Ca8AgAu3 (P422)

This crystal was modelled from Ca2Ag (I4/mcm; itself a constructed crystal) by replacing 75% of the Ag by Zn in an ordered pattern, then replacing Zn by Au.

How was it computed?
The DFT code relaxed the cell in r2SCAN, with the DFT code's soft PAW datasets, plane waves to 500 eV, Gaussian smearing of 0.1 eV. A copy was also relaxed with the hybrid HSE06 and PBEsol.

Computing times, on virtual CPUs of a shared Intel Xeon server
Method | k-points | One run
r2SCAN | 5×4×4 | 4.9 min on 2 CPUs
PBEsol | 5×4×4 | 4.3 min on 1 CPU
r2SCAN+SOC | 5×4×4 | 2.6 min on 8 CPUs
HSE06 | 5×4×4 | 2 min on 12 CPUs
One run is the wall time to compute the 12-atom cell from scratch, at fixed geometry with those k-points, plus any analysis of its bands, orbitals and charges, which differs between methods.

HSE06 tends to make a metal's bands too wide and its moments too large, so a GGA is often nearer to measurement. The density of states is a broadened average over interpolated bands, and can be 20% or more from the value at the Fermi level itself.

Where are the atoms?
The crystal is tetragonal (P422). Its primitive cell in POSCAR format:
Ca8AgAu3
1.0
0 0 -6.6919
0 7.3143 0
7.3143 0 0
Ca Ag Au
8 1 3
Direct
0.0024 0.678 0.1832
0.4976 0.1832 0.678
0.4976 0.8168 0.322
0.0024 0.322 0.8168
0.0024 0.1832 0.322
0.4976 0.678 0.8168
0.4976 0.322 0.1832
0.0024 0.8168 0.678
0.75 0 0
0.25 0.5 0.5
0.25 0 0
0.75 0.5 0.5

What does the calculation predict?
Property | r2SCAN | HSE06 | PBEsol
Formation energy (eV/atom) | −0.505 | −0.452 | −0.479
Volume per atom (Å³) | 29.83 | 30.74 | 28.68
Bulk modulus (GPa) | n/a | n/a | 37
Density of states within 0.4 eV of E_F (states/eV per atom) | 0.70 | 0.61 | 0.74
Shear modulus (GPa) | n/a | n/a | 16
Debye temperature from elasticity (K) | n/a | n/a | 194

It has no band gap in r2SCAN. It has none in HSE06 either.

What is known of its stability?
At 0 K, r2SCAN finds a vibration that is very soft or unstable, though PBEsol finds no imaginary vibration at the zone centre.